Relaxed structures: amorphous SiO2/HfO2 with an oxide layer of 50% Ac and 50% Y

Each slab has the added oxide between SiO2 below and HfO2 above. Learned potentials melted, quenched and relaxed it. DFT then relaxed only its middle, for up to 12 steps.

A slab (Ac4Hf24O108Si24Y4), relaxed in r2SCAN:
164
Lattice="10.5 0 0 0 10.5 0 0 0 30" pbc="T T F"
O 10.183 8.895 5.334
O 0.717 1.18 5.557
O 9.416 6.224 5.605
O 10.373 3.712 5.682
O 7.665 4.291 5.954
Si 0.645 10.102 6.029
O 4.187 0.811 6.051
O 5.076 3.48 6.097
Si 9.2 7.764 6.1
O 2.51 2.918 6.233
O 7.568 8.087 6.153
O 2.205 9.547 6.184
Si 9.216 4.729 6.258
Si 0.905 2.618 6.359
O 4.89 8.663 6.507
Si 3.995 2.358 6.625
Si 6.223 4.49 6.702
O 5.842 6.102 6.664
Si 3.746 9.859 6.725
Si 6.169 7.696 6.962
O 10.27 10.38 7.362
O 9.73 7.758 7.634
O 9.373 4.705 7.889
O 0.59 2.769 7.979
O 4.166 2.169 8.246
O 6.368 3.982 8.23
O 3.679 10.112 8.345
Si 9.988 9.17 8.376
O 6.127 0.39 8.527
O 6.428 7.874 8.586
Si 10.389 3.931 8.901
Si 4.596 0.791 9.008
O 0.977 9.071 8.996
O 8.571 9.499 9.053
Si 7.293 10.379 9.56
O 0.772 4.995 9.663
Si 6.154 4.379 9.773
O 9.686 3.019 10.003
O 5.85 5.908 10.134
O 2.078 7.034 10.312
Si 6.255 7.672 10.27
O 7.847 1.2 10.357
O 4.975 3.476 10.42
Si 1.358 8.516 10.469
O 4.57 0.813 10.584
O 6.652 9.371 10.652
O 7.404 3.896 10.754
Si 8.426 2.614 10.868
Si 1.642 5.59 10.863
O 2.627 9.391 10.983
O 2.751 4.462 11.193
O 7.537 7.207 11.248
O 4.864 7.82 11.318
O 0.08 8.581 11.423
Si 4.074 3.736 11.719
Si 3.655 8.688 12.011
Si 4.667 0.928 12.171
O 0.924 5.832 12.296
O 8.97 2.451 12.385
O 3.714 2.268 12.457
Y 6.609 5.789 12.63
O 6.159 1.299 12.72
Ac 8.562 8.837 12.667
O 4.249 10.003 12.827
O 4.771 4.563 12.917
O 2.76 7.75 13.008
Si 1.54 6.739 13.522
O 8.125 4.664 13.653
Si 8.831 3.227 13.81
O 7.235 7.262 14.1
Si 6.605 1.152 14.313
O 0.233 7.374 14.278
O 2.316 5.832 14.636
O 7.082 10.141 14.578
O 7.904 2.16 14.681
O 10.163 3.537 14.658
Ac 3.292 3.515 14.904
O 5.421 1.842 15.165
Y 9.393 5.822 15.365
O 1.995 1.659 15.702
O 2.385 9.389 15.835
Ac 6.324 8.252 16.152
Y 2.192 7.344 16.424
Si 2.382 0.318 16.562
O 8.187 4.255 16.706
O 4.573 4.122 16.783
O 8.103 6.871 16.812
Ac 10.062 2.344 16.858
Y 6.46 2.88 16.875
O 0.53 5.89 16.93
O 4.329 6.913 16.916
O 3.833 0.504 17.34
O 7.924 1.171 17.383
O 1.089 0.313 17.636
Hf 4.583 5.431 18.3
Hf 8.058 5.522 18.367
O 6.342 4.422 18.573
O 9.881 4.151 18.665
O 2.042 7.462 18.706
O 2.674 4.82 18.784
O 6.326 6.903 18.838
O 6.047 2.014 18.99
Hf 0.822 5.725 18.981
O 2.586 2.115 19.142
Hf 4.315 0.874 19.228
O 9.542 6.754 19.164
Hf 7.714 0.691 19.298
O 9.715 1.493 19.297
O 5.83 9.979 19.535
Hf 1.125 0.646 19.629
O 8.242 9.326 19.727
O 2.973 10.11 20.003
O 4.546 4.582 20.416
Hf 6.215 8.16 20.387
Hf 9.701 3.236 20.533
Hf 6.219 3.434 20.537
O 8.008 4.42 20.462
Hf 2.444 8.253 20.5
O 0.591 9.46 20.468
Hf 2.749 3.531 20.558
Hf 9.568 8.115 20.601
O 0.91 4.429 20.666
O 4.337 7.507 20.885
O 7.788 1.88 20.997
O 4.394 2.026 21.026
O 0.886 7.018 21.042
O 0.916 1.965 21.133
O 7.815 7.206 21.153
O 6.112 3.148 22.696
O 2.613 3.15 22.696
O 9.619 3.152 22.698
O 2.611 8.4 22.694
O 6.116 8.396 22.692
O 9.623 8.402 22.695
O 2.614 0.623 22.895
O 6.113 0.62 22.89
O 9.615 0.623 22.894
O 2.609 5.872 22.892
O 6.112 5.87 22.889
O 9.613 5.873 22.889
Hf 0.864 1.738 23.182
Hf 4.362 1.736 23.181
Hf 7.862 1.735 23.181
Hf 0.862 6.989 23.178
Hf 4.36 6.985 23.174
Hf 7.861 6.985 23.177
Hf 2.609 4.4 24.281
Hf 6.109 4.399 24.281
Hf 9.612 4.402 24.281
Hf 2.613 9.649 24.281
Hf 6.113 9.646 24.279
Hf 9.616 9.651 24.283
O 4.364 8.351 24.648
O 7.863 8.353 24.648
O 0.865 0.298 24.711
O 4.365 0.293 24.706
O 7.861 0.295 24.707
O 0.863 3.108 24.654
O 4.361 3.103 24.654
O 7.858 3.103 24.652
O 4.361 5.544 24.702
O 7.861 5.546 24.703
O 0.859 5.55 24.708
O 0.863 8.356 24.655

A slab (Ac4Hf24O108Si24Y4), relaxed in r2SCAN:
164
Lattice="10.5 0 0 0 10.5 0 0 0 29" pbc="T T F"
O 1.71 0.561 5.022
O 2.025 3.406 5.149
O 2.77 6.049 5.411
O 9.518 6.581 5.401
O 8.828 3.955 5.46
O 4.935 7.755 5.524
O 2.35 8.626 5.529
O 10.242 9.147 5.495
Si 1.447 2 5.742
O 10.325 1.927 5.865
Si 1.227 9.735 5.865
O 7.623 1.511 5.97
Si 3.375 7.465 5.98
Si 2.111 4.739 6.125
O 7.717 8.217 6.076
Si 8.882 2.516 6.237
Si 9.522 5.212 6.244
Si 9.323 7.994 6.184
Si 6.15 8.318 6.496
O 0.576 4.932 6.624
O 5.924 9.937 6.588
Si 6.875 0.625 7.136
O 2.175 1.933 7.2
O 3.033 4.495 7.421
O 1.116 10.161 7.454
O 8.635 5.38 7.612
O 3.365 7.484 7.605
O 9.944 7.774 7.69
O 8.842 2.826 7.835
O 5.944 7.46 7.876
O 8.086 10.448 7.981
O 5.98 1.523 8.128
Si 1.67 0.915 8.352
Si 8.258 4.146 8.587
Si 4.543 7.228 8.694
O 6.67 3.954 8.81
Si 3.221 4.537 9.008
O 0.172 1.117 9.102
Si 0.15 8.058 9.149
Si 5.665 2.703 9.206
O 4.111 3.205 9.233
Si 9.21 0.189 9.259
O 2.833 0.39 9.33
O 4.184 5.814 9.4
O 1.707 4.541 9.675
O 4.287 8.49 9.706
O 1.65 8.562 9.665
O 9.634 9.172 9.68
O 9.284 4.366 9.841
O 0.046 6.675 10.033
Si 3 9.414 10.106
Si 0.229 5.051 10.334
O 8.472 0.699 10.592
O 5.974 2.231 10.682
O 3.242 9.922 11.613
O 0.266 4.702 11.866
O 0.084 10.272 12.009
Si 9.238 0.653 12.085
Ac 1.65 2.093 12.212
Si 5.4 2.519 12.196
O 3.982 3.288 12.217
O 9.651 2.193 12.331
Y 10.438 7.884 12.566
O 5.201 0.993 12.796
O 6.644 3.213 12.998
Y 8.791 4.118 12.973
Si 4.096 10.277 13.03
O 8.642 6.47 13.088
O 8.252 0.108 13.298
O 1.487 7.045 13.492
O 4.778 9.056 13.709
O 2.889 0.555 13.85
O 1.467 3.319 14.128
Ac 3.439 5.077 14.331
O 10.054 9.013 14.448
O 6.277 6.267 14.55
Si 7.822 6.732 14.508
O 7.594 8.409 14.707
Si 8.619 9.696 14.657
O 9.004 3.319 14.953
Ac 6.676 2.057 15.298
O 4.327 2.87 15.349
O 3.667 7.061 15.461
Y 5.416 8.124 15.611
O 8.736 6.119 15.671
Hf 3.176 1.304 15.75
Hf 0.333 3.495 15.803
Ac 1.372 7.863 15.825
O 8.308 0.164 15.915
O 4.933 0.266 16.14
O 1.531 5.128 16.138
O 1.33 1.891 16.425
O 2.349 9.984 16.681
O 6.667 7.128 17.628
O 10.241 4.16 17.72
O 6.708 1.707 17.848
Y 8.318 5.628 17.805
O 10.136 9.526 17.787
O 10.347 6.815 17.916
O 2.644 7.086 17.869
O 6.679 9.638 17.921
Hf 1.178 0.373 18.04
O 3.342 1.545 17.965
O 9.94 1.561 17.993
Hf 8.424 0.165 18.153
Hf 5.075 0.332 18.194
O 6.204 4.526 18.158
Hf 1.421 5.447 18.213
O 3.457 4.585 18.293
Si 4.884 5.049 18.952
O 4.661 9.128 19.245
Hf 6.688 8.079 19.309
Hf 10.137 8.093 19.431
Hf 3.116 2.814 19.542
Hf 6.717 2.886 19.54
Hf 10.07 2.906 19.459
O 8.385 3.982 19.528
Hf 2.995 8.021 19.506
O 1.473 9.276 19.461
O 1.391 3.93 19.628
O 8.428 9.241 19.622
O 1.419 1.442 19.85
O 4.886 6.496 19.752
O 8.356 6.759 19.816
O 4.98 1.403 19.936
O 8.302 1.421 19.923
O 1.358 6.653 20.006
O 4.896 3.896 20.127
O 3.129 2.53 21.584
O 6.63 2.537 21.589
O 10.123 2.534 21.578
O 3.138 7.779 21.579
O 6.645 7.785 21.583
O 10.128 7.78 21.574
O 3.136 0.003 21.771
O 6.634 0.007 21.779
O 10.131 0.006 21.768
O 3.135 5.251 21.78
O 6.633 5.258 21.786
O 10.133 5.252 21.776
Hf 1.382 1.119 22.057
Hf 4.885 1.122 22.07
Hf 8.382 1.126 22.063
Hf 1.383 6.365 22.061
Hf 4.885 6.37 22.069
Hf 8.387 6.373 22.065
Hf 3.13 3.78 23.172
Hf 6.631 3.787 23.176
Hf 10.13 3.781 23.168
Hf 3.136 9.032 23.162
Hf 6.639 9.035 23.168
Hf 10.134 9.034 23.158
O 1.375 2.485 23.533
O 4.877 2.487 23.546
O 8.383 2.492 23.541
O 1.384 7.737 23.527
O 4.889 7.738 23.538
O 8.394 7.741 23.54
O 1.381 4.928 23.595
O 4.878 4.931 23.6
O 8.384 4.935 23.597
O 1.385 10.179 23.583
O 4.884 10.179 23.592
O 8.387 10.185 23.59

A slab (Ac4Hf24O108Si24Y4), relaxed in r2SCAN:
164
Lattice="10.5 0 0 0 10.5 0 0 0 30" pbc="T T F"
O 8.546 9.016 5.314
O 9.991 1.163 5.511
O 8.214 6.169 5.544
O 1.482 3.083 5.94
O 9.409 3.753 5.957
O 6.736 4.058 6.14
Si 7.879 7.685 6.078
Si 9.007 10.452 6.066
O 2.165 5.665 6.223
O 6.249 7.796 6.233
O 7.59 0.715 6.283
Si 10.462 2.546 6.301
Si 8.198 4.75 6.387
O 3.49 7.952 6.527
O 4.088 3.887 6.56
Si 2.477 4.132 6.708
O 5.176 10.099 6.749
Si 4.969 8.501 6.971
Si 2.273 7.023 7.121
Si 5.566 3.624 7.189
O 0.841 7.789 7.171
Si 6.334 0.602 7.301
O 9.816 9.944 7.391
O 5.664 2.043 7.501
O 8.616 7.689 7.516
O 10.492 2.224 7.883
Si 10.016 8.405 7.892
O 8.33 4.993 8.004
O 2.137 4.033 8.293
O 5.89 4.426 8.588
O 2.608 6.528 8.646
O 4.992 8.235 8.56
O 6.987 0.029 8.666
Si 1.087 2.923 8.962
Si 7.31 4.896 9.268
O 10.133 8.353 9.492
O 1.978 1.818 9.729
O 3.463 10.226 9.941
O 0.242 3.788 10.002
Si 4.467 8.937 9.979
O 7.849 3.59 10.096
Si 2.934 6.416 10.22
Si 7.027 10.468 10.259
O 6.821 6.003 10.361
O 4.121 5.379 10.585
Si 2.237 0.545 10.707
O 3.568 7.83 10.745
O 5.883 9.374 10.728
O 8.533 10.104 10.717
Si 10.016 9.311 10.819
O 0.807 10.275 10.762
O 1.572 5.945 10.924
O 6.625 1.367 10.973
Si 0.411 4.844 11.213
Si 7.123 2.89 11.365
Si 5.529 5.389 11.353
O 9.503 5.488 11.513
O 5.831 3.831 11.662
O 9.837 8.456 12.127
O 2.637 0.908 12.229
Y 8.28 7.019 12.193
O 0.819 3.949 12.528
O 5.77 6.335 12.6
O 7.973 2.691 12.701
O 2.547 5.632 13.646
Si 3.24 1.387 13.692
Ac 7.124 0.439 13.805
O 4.79 1.062 13.803
O 2.949 3.006 13.802
Si 1.83 4.166 13.793
O 7.16 8.479 13.792
O 8.069 5.798 14.056
Y 9.128 3.725 14.277
Hf 6.408 6.873 14.508
O 9.301 1.531 14.938
O 2.3 0.745 14.955
Si 2.867 6.551 14.959
O 0.81 4.12 15.055
O 4.425 7.037 15.058
O 1.831 7.681 15.372
O 6.752 0.431 16.098
O 7.942 3.72 16.087
O 2.894 5.418 16.163
O 9.738 9.416 16.411
Hf 10.104 0.825 16.535
Si 2.432 1.183 16.542
O 6.845 6.928 16.477
O 3.84 1.803 16.804
O 1.202 2.309 16.863
Y 0.677 7.922 17.145
Ac 6.063 2.369 17.231
Hf 1.594 4.327 17.184
O 0.167 5.687 17.193
Y 8.397 5.435 17.312
Ac 7.42 9.222 17.525
O 1.669 0.084 17.586
Ac 4.656 6.374 17.672
O 9.012 0.911 18.185
O 3.585 4.253 18.287
O 6.509 4.665 18.316
O 8.851 7.403 18.409
O 2.437 7.438 18.54
O 5.825 8.023 19.019
O 3.737 0.664 19.302
O 6.72 0.807 19.347
O 1.345 4.152 19.302
O 8.844 4.428 19.375
O 0.243 8.845 19.663
Hf 1.863 0.65 19.834
Hf 8.674 0.92 20.166
O 0.072 1.831 20.229
Hf 3.47 4.161 20.228
Hf 6.812 4.39 20.215
O 5.29 2.999 20.342
Hf 1.753 7.621 20.319
Hf 9.201 7.68 20.293
O 5.097 5.655 20.36
Hf 10.341 4.06 20.497
Hf 5.135 0.843 20.604
O 0.098 6.268 20.646
O 8.261 9.48 20.831
O 2.626 2.376 20.931
O 7.551 6.336 20.938
Hf 5.702 7.591 20.868
O 2.388 9.525 20.942
O 7.938 2.628 20.977
O 2.684 5.95 21.005
O 5.468 9.512 21.233
O 4.046 0.768 22.569
O 9.299 0.77 22.577
O 4.045 4.272 22.57
O 9.295 4.273 22.577
O 4.047 7.77 22.569
O 9.298 7.769 22.576
O 1.519 0.775 22.768
O 6.771 0.777 22.768
O 1.517 4.274 22.765
O 6.77 4.276 22.769
O 1.52 7.774 22.767
O 6.771 7.776 22.77
Hf 2.633 2.526 23.053
Hf 7.885 2.526 23.06
Hf 2.634 6.024 23.053
Hf 7.886 6.025 23.062
Hf 2.635 9.524 23.054
Hf 7.886 9.526 23.061
Hf 0.05 0.774 24.16
Hf 5.298 0.774 24.154
Hf 0.05 4.274 24.16
Hf 5.298 4.274 24.154
Hf 0.05 7.774 24.159
Hf 5.298 7.774 24.155
O 4.003 2.523 24.524
O 9.255 2.526 24.533
O 4.005 6.026 24.525
O 9.256 6.026 24.536
O 4.005 9.522 24.527
O 9.257 9.522 24.534
O 1.196 2.526 24.581
O 6.444 2.525 24.582
O 1.198 6.024 24.58
O 6.445 6.024 24.582
O 1.197 9.526 24.58
O 6.445 9.527 24.581

A slab (Ac4Hf24O108Si24Y4), relaxed in r2SCAN:
164
Lattice="10.5 0 0 0 10.5 0 0 0 30" pbc="T T F"
O 1.194 2.421 5.497
O 9.444 0.815 5.856
O 3.773 2.955 5.922
O 1.853 4.984 5.879
O 1.628 7.661 5.974
O 5.391 8.342 6.131
Si 2.246 3.444 6.214
O 3.962 6.274 6.201
O 7.312 9.922 6.155
O 5.031 0.62 6.271
Si 0.433 1.247 6.318
O 1.341 10.381 6.275
O 9.752 8.802 6.445
Si 2.404 6.354 6.569
O 6.418 5.698 6.702
Si 0.856 8.887 6.713
Si 5.823 9.786 6.744
Si 8.786 10.09 6.708
Si 4.861 2.137 6.829
O 6.269 3.005 6.841
Si 5.295 6.881 6.844
Si 6.443 4.4 7.694
O 0.125 1.775 7.822
O 2.088 3.343 7.813
O 2.34 6.485 8.198
O 1.108 8.76 8.31
O 8.699 10.322 8.323
O 4.353 1.982 8.38
O 5.27 7.155 8.446
O 5.719 9.681 8.373
O 5.158 4.375 8.689
O 7.704 4.504 8.725
Si 0.986 2.712 8.802
Si 1.553 7.498 9.212
Si 5.941 8.342 9.302
O 0.121 3.906 9.449
Si 4.676 3.075 9.497
O 0.241 6.645 9.623
O 7.544 8.324 9.568
Si 8.384 9.72 9.798
O 1.475 1.796 10.053
O 5.84 2.388 10.33
O 3.412 3.412 10.41
Si 7.746 4.401 10.362
Si 0.019 5.249 10.369
O 2.366 7.921 10.535
O 7.45 0.31 10.567
O 5.24 8.357 10.737
O 9.628 9.38 10.764
O 9.002 5.252 10.924
O 8.119 2.913 11.004
O 6.394 5.019 11.011
Si 2.638 2.15 11.125
Si 6.988 1.708 11.21
O 3.61 0.994 11.571
O 0.998 5.171 11.662
Si 2.205 8.469 12.051
O 1.286 9.766 12.176
Si 5.177 8.189 12.337
Si 10.134 9.883 12.259
O 9.705 0.9 12.484
O 2.061 2.876 12.488
Si 5.897 5.132 12.564
O 6.505 1.566 12.739
O 3.666 8.792 12.7
O 5.335 6.647 12.771
O 4.628 4.112 12.885
O 1.62 7.341 13.053
O 6.037 9.255 13.148
Ac 9.765 3.108 13.194
Si 1.187 5.797 13.187
Y 4.634 0.549 13.39
Si 3.174 3.614 13.476
O 7.106 4.654 13.492
O 9.655 8.973 13.5
O 2.43 4.984 13.908
O 10.321 5.557 13.94
O 3.561 2.453 14.516
Ac 7.809 10.052 14.72
O 8.296 1.915 14.863
Y 6.57 3.145 14.961
O 5.484 1.061 15.376
O 0.133 3.235 15.469
O 9.969 0.269 15.95
Ac 0.474 8.624 15.893
Y 10.096 5.323 16.187
O 1.523 6.543 16.208
O 5.806 7.162 16.197
O 8.931 7.195 16.397
Hf 3.99 1.972 16.588
Hf 9.513 2.059 16.552
O 5.264 3.656 16.61
O 8.188 3.891 16.587
Ac 3.787 5.904 16.817
O 2.735 0.425 17.006
O 2.602 3.427 16.951
O 7.712 9.507 17.114
Hf 7.185 7.43 17.48
O 5.427 1.524 18.279
O 8.221 1.736 18.284
Y 6.864 3.57 18.311
O 0.13 4.967 18.341
O 0.331 1.9 18.37
O 0.587 9.136 18.395
O 6.189 5.663 18.518
Hf 7.043 0.052 18.665
Hf 1.697 3.671 18.709
O 6.026 8.777 18.657
Hf 1.766 0.271 18.765
O 3.217 4.78 19.181
O 3.8 7.181 19.151
O 2.749 2.071 19.394
O 8.715 7.157 19.36
O 3.371 10.235 19.846
O 8.584 10.359 19.948
Hf 9.574 1.904 20.029
O 8.524 3.733 19.962
Hf 9.697 5.446 20.038
Hf 4.844 5.531 20.037
Hf 9.933 8.728 19.996
Hf 4.512 1.64 20.124
Hf 4.655 8.672 20.052
O 5.527 3.497 20.377
O 5.867 0.128 20.528
O 0.551 0.192 20.532
O 0.538 3.532 20.541
O 0.47 7.048 20.603
O 5.85 7.13 20.715
O 4.605 1.829 22.199
O 9.855 1.831 22.198
O 4.604 5.332 22.198
O 9.854 5.333 22.197
O 4.604 8.83 22.197
O 9.854 8.833 22.196
O 1.883 1.824 22.394
O 7.133 1.825 22.395
O 1.882 5.322 22.393
O 7.133 5.323 22.396
O 1.882 8.824 22.393
O 7.132 8.824 22.393
Hf 0.769 0.074 22.682
Hf 6.019 0.073 22.681
Hf 0.77 3.574 22.682
Hf 6.02 3.575 22.683
Hf 0.77 7.074 22.68
Hf 6.02 7.074 22.682
Hf 3.355 1.823 23.784
Hf 8.606 1.824 23.783
Hf 3.355 5.323 23.783
Hf 8.606 5.324 23.782
Hf 3.356 8.822 23.782
Hf 8.606 8.824 23.782
O 2.21 0.073 24.208
O 4.651 0.075 24.154
O 7.46 0.074 24.206
O 9.901 0.079 24.155
O 2.209 3.572 24.208
O 4.65 3.578 24.155
O 7.46 3.574 24.21
O 9.901 3.579 24.152
O 2.21 7.072 24.206
O 4.651 7.078 24.155
O 7.461 7.074 24.207
O 9.901 7.079 24.153

A slab (Ac4Hf24O108Si24Y4), relaxed in r2SCAN:
164
Lattice="10.5 0 0 0 10.5 0 0 0 30" pbc="T T F"
O 4.05 3.231 5.405
O 6.595 4.036 5.478
O 1.349 4.02 5.658
O 7.47 6.649 5.669
O 6.12 1.372 5.815
O 5.039 7.69 5.824
O 3.249 5.728 5.888
Si 5.555 2.891 5.99
O 6.96 9.418 6.025
Si 2.902 4.169 6.138
O 9.084 4.483 6.077
Si 7.578 5.099 6.242
Si 6.583 7.89 6.305
O 8.576 0.774 6.497
Si 0.034 3.964 6.642
Si 3.808 7.034 6.652
Si 7.029 0.372 6.751
O 2.605 8.134 6.762
O 0.008 2.388 7.03
O 0.534 10.145 6.994
Si 9.966 0.881 7.307
O 5.448 2.96 7.597
Si 1.488 8.949 7.648
O 2.979 3.756 7.729
O 0.316 5.029 7.834
O 6.995 5.216 7.778
O 6.71 7.757 7.929
O 4.504 6.445 8.026
O 0.514 7.755 8.204
O 6.599 0.377 8.376
Si 6.077 6.374 8.496
Si 4.164 3.02 8.553
O 2.411 9.719 8.734
O 9.461 0.794 8.836
Si 0.559 6.25 8.845
O 3.743 1.508 8.962
Si 5.404 0.803 9.459
O 1.941 5.903 9.599
O 4.582 3.916 9.853
O 9.953 6.469 10.044
O 6.113 6.112 10.097
Si 1.631 9.923 10.215
Si 9.899 1.227 10.302
O 0.984 0.903 10.42
O 6.397 1.631 10.502
O 0.408 8.919 10.494
O 4.892 10.146 10.461
O 9.659 2.776 10.654
Si 5.043 5.073 10.908
O 8.81 0.392 11.208
Si 2.188 5.658 11.219
Si 10.459 7.523 11.233
O 3.79 5.975 11.378
O 2.627 9.73 11.455
Si 7.44 1.116 11.649
Si 3.997 0.021 11.803
O 1.844 4.231 11.802
O 1.35 6.933 11.877
Si 9.358 3.197 12.228
O 5.931 4.627 12.159
Y 7.732 6.204 12.223
O 3.976 1.54 12.291
O 9.308 7.712 12.291
O 9.239 4.744 12.384
O 7.841 2.451 12.496
O 6.718 0.167 12.764
O 4.448 9.544 13.042
O 10.335 2.399 13.205
O 6.457 7.879 13.165
Y 2.047 2.584 13.277
Si 6.008 9.382 13.497
O 1.736 0.436 13.828
Ac 5.685 2.816 13.967
Y 2.307 8.871 14.063
O 3.584 4.107 14.354
O 7.863 6.003 14.379
O 2.068 6.491 14.442
Si 3.221 5.561 15.018
O 0.402 8.828 15.019
O 6.107 9.454 15.083
Ac 10.365 0.732 15.196
Hf 6.553 7.142 15.225
O 4.601 6.417 15.279
Ac 10.192 6.681 15.443
O 1.486 2.724 15.482
O 7.162 2.703 15.791
O 3.215 9.061 16.046
O 4.325 1.694 16.052
O 8.153 8.006 16.237
O 2.883 5.147 16.592
Hf 2.967 3.01 16.722
O 6.591 5.538 16.723
Y 4.918 10.229 16.92
O 1.096 0.27 17.192
O 5.803 7.863 17.235
Hf 6.776 3.704 17.373
Hf 4.645 6.023 17.556
O 0.544 7.425 17.604
Si 7.362 8.325 17.62
Hf 1.927 8.891 17.61
O 4.79 3.951 17.765
O 7.14 9.858 18.021
O 2.028 2.738 18.469
O 3.229 7.285 18.467
O 8.286 3.67 18.589
O 3.443 10.156 18.558
O 9.252 0.715 18.837
O 8.014 7.384 18.769
Hf 0.654 0.833 19.074
O 0.91 9.432 19.447
O 5.418 6.116 19.509
O 5.777 0.816 19.712
Hf 7.674 0.226 19.952
O 0.283 4.837 20.001
Ac 10.399 7.275 20.045
Hf 1.89 3.575 20.306
Hf 4.103 0.071 20.408
O 0.281 2.354 20.449
Hf 9.126 3.645 20.369
Hf 3.823 7.181 20.396
Hf 6.912 7.158 20.448
O 5.421 8.542 20.462
O 2.913 1.739 20.835
O 8.056 1.954 20.925
O 2.807 5.414 20.853
O 8.112 5.491 20.898
O 8.089 8.881 20.863
O 2.908 8.859 20.964
O 9.469 7.128 22.548
O 4.224 0.133 22.559
O 9.473 0.133 22.552
O 4.222 3.629 22.56
O 9.471 3.63 22.555
O 4.22 7.127 22.553
O 6.941 0.128 22.75
O 1.688 7.13 22.743
O 6.939 7.129 22.742
O 1.694 0.132 22.753
O 1.692 3.63 22.754
O 6.941 3.627 22.752
Hf 2.808 1.882 23.044
Hf 8.057 1.879 23.037
Hf 2.805 5.381 23.038
Hf 8.055 5.379 23.031
Hf 2.805 8.879 23.035
Hf 8.055 8.878 23.029
Hf 0.219 0.129 24.14
Hf 5.47 0.126 24.144
Hf 0.217 3.63 24.143
Hf 5.469 3.628 24.145
Hf 0.216 7.129 24.135
Hf 5.469 7.127 24.138
O 4.171 1.882 24.523
O 9.42 1.881 24.515
O 4.17 5.382 24.515
O 9.418 5.385 24.511
O 4.172 8.877 24.51
O 9.421 8.88 24.505
O 1.362 1.88 24.567
O 6.614 1.876 24.564
O 1.361 5.382 24.561
O 6.613 5.38 24.559
O 1.363 8.876 24.56
O 6.615 8.875 24.56

A slab (Ac4Hf24O108Si24Y4), relaxed in r2SCAN:
164
Lattice="10.5 0 0 0 10.5 0 0 0 30" pbc="T T F"
O 5.556 5.339 5.486
O 2.915 6.08 5.513
O 3.831 10.454 5.525
O 4.749 7.971 5.606
O 6.627 9.704 5.629
O 1.243 9.675 5.76
O 7.293 3.114 6.038
Si 4.431 6.442 5.991
O 9.223 9.119 6.028
O 1.045 4.351 6.146
O 0.517 7.113 6.145
Si 5.069 9.499 6.065
Si 2.395 0.167 6.323
O 1.891 1.73 6.378
O 9.864 2.401 6.449
Si 1.555 5.878 6.402
Si 6.113 4.17 6.484
Si 0.204 8.68 6.536
Si 7.862 9.688 6.706
Si 0.844 2.901 6.883
Si 8.362 2.306 7.015
O 4.822 3.277 6.957
O 8.015 0.734 7.194
O 4.457 6.346 7.605
O 5.171 9.845 7.664
O 6.718 4.893 7.823
O 2.683 10.059 7.81
O 7.599 8.615 7.921
O 1.917 5.953 7.983
O 0.293 8.938 8.143
Si 4.509 2.993 8.536
O 8.348 3.036 8.486
O 0.941 3.118 8.496
Si 4.021 10.445 8.646
O 3.85 1.557 8.735
Si 3.371 5.82 8.668
Si 7.117 3.914 9.067
O 3.652 4.265 9.085
O 5.852 2.993 9.391
Si 7.684 8.297 9.52
Si 0.134 9.145 9.716
O 7.792 6.726 9.834
O 6.931 0.643 10.047
Si 0.836 3.591 10.074
O 3.209 6.626 10.063
O 9.027 9.025 10.101
O 4.373 9.982 10.134
O 0.46 0.103 10.206
O 0.974 5.213 10.325
O 7.59 4.403 10.517
O 0.87 7.906 10.459
O 6.493 8.678 10.545
Si 1.71 6.584 10.736
Si 5.891 10.171 10.746
O 10.037 3.067 10.802
O 2.111 2.969 10.924
Ac 8.996 1.065 11.136
Si 7.481 5.87 11.199
O 6.126 5.975 12.039
O 3.516 1.09 12.117
Si 2.263 2.07 12.233
O 8.744 6.147 12.219
O 5.851 0.102 12.343
O 2.058 6.584 12.338
O 0.965 1.142 12.631
O 5.427 2.821 12.755
Si 4.918 1.309 12.95
Ac 4.362 4.896 13.14
O 1.74 9.038 13.422
O 2.509 3.033 13.55
Si 1.603 7.419 13.684
Si 9.075 6.307 13.771
Si 0.967 10.44 13.756
O 10.486 7.159 13.954
O 9.882 10.248 13.998
O 4.554 1.069 14.518
O 9.219 4.91 14.597
O 8.043 7.177 14.711
O 2.469 6.634 14.795
O 1.631 0.732 15.06
Hf 3.259 2.304 15.395
Ac 10.242 2.661 15.465
O 4.48 3.85 15.597
Y 9.389 8.884 15.667
O 0.983 8.47 16.111
O 1.707 3.659 16.245
Y 7.996 5.665 16.439
Y 1.219 6.244 16.6
O 9.819 0.33 16.899
O 9.133 3.973 17.028
O 9.488 7.085 17.004
Y 1.533 10.215 17.09
O 3.299 1.295 17.279
Ac 4.133 4.031 18.064
O 2.759 6.197 18.253
O 5.504 6.03 18.526
O 2.942 9.189 18.58
O 5.466 2.037 18.703
O 0.263 2.184 18.717
O 8.128 5.695 18.718
O 5.457 9.19 18.69
O 8.245 9.158 18.658
O 8.21 2.165 18.781
O 0.222 5.665 18.765
O 0.289 9.206 18.804
Hf 4.301 0.395 18.9
Hf 9.341 0.46 18.971
Hf 9.334 3.901 19.041
Hf 9.355 7.441 19.082
Hf 4.16 7.534 19.056
O 2.547 3.907 19.936
O 2.648 0.651 20.099
Hf 1.57 5.704 20.22
Hf 6.683 5.668 20.247
Hf 6.824 9.194 20.25
Hf 6.743 2.222 20.255
Hf 1.421 2.272 20.316
Hf 1.579 9.221 20.299
O 7.87 0.413 20.48
O 7.896 3.965 20.492
O 7.889 7.436 20.514
O 2.706 7.453 20.505
O 5.401 4.021 20.642
O 0.132 0.448 20.71
O 5.335 0.401 20.715
O 0.129 3.969 20.744
O 0.173 7.462 20.697
O 5.351 7.459 20.718
O 1.267 2.21 22.374
O 6.517 2.21 22.372
O 1.268 5.71 22.376
O 6.518 5.712 22.374
O 1.271 9.205 22.379
O 6.519 9.208 22.375
O 3.99 2.218 22.568
O 9.24 2.209 22.566
O 3.989 5.721 22.57
O 9.241 5.713 22.57
O 3.99 9.216 22.569
O 9.242 9.21 22.569
Hf 5.106 0.466 22.856
Hf 10.356 0.461 22.857
Hf 5.105 3.969 22.856
Hf 10.355 3.961 22.857
Hf 5.108 7.467 22.858
Hf 10.36 7.462 22.861
Hf 2.52 2.216 23.958
Hf 7.768 2.209 23.957
Hf 2.52 5.717 23.962
Hf 7.771 5.711 23.959
Hf 2.523 9.214 23.963
Hf 7.771 9.21 23.959
O 1.225 0.466 24.331
O 6.473 0.464 24.331
O 1.224 3.967 24.332
O 6.474 3.965 24.33
O 1.229 7.461 24.337
O 6.479 7.462 24.332
O 3.666 0.468 24.381
O 8.915 0.46 24.381
O 3.666 3.968 24.382
O 8.915 3.959 24.38
O 3.672 7.469 24.389
O 8.92 7.462 24.387
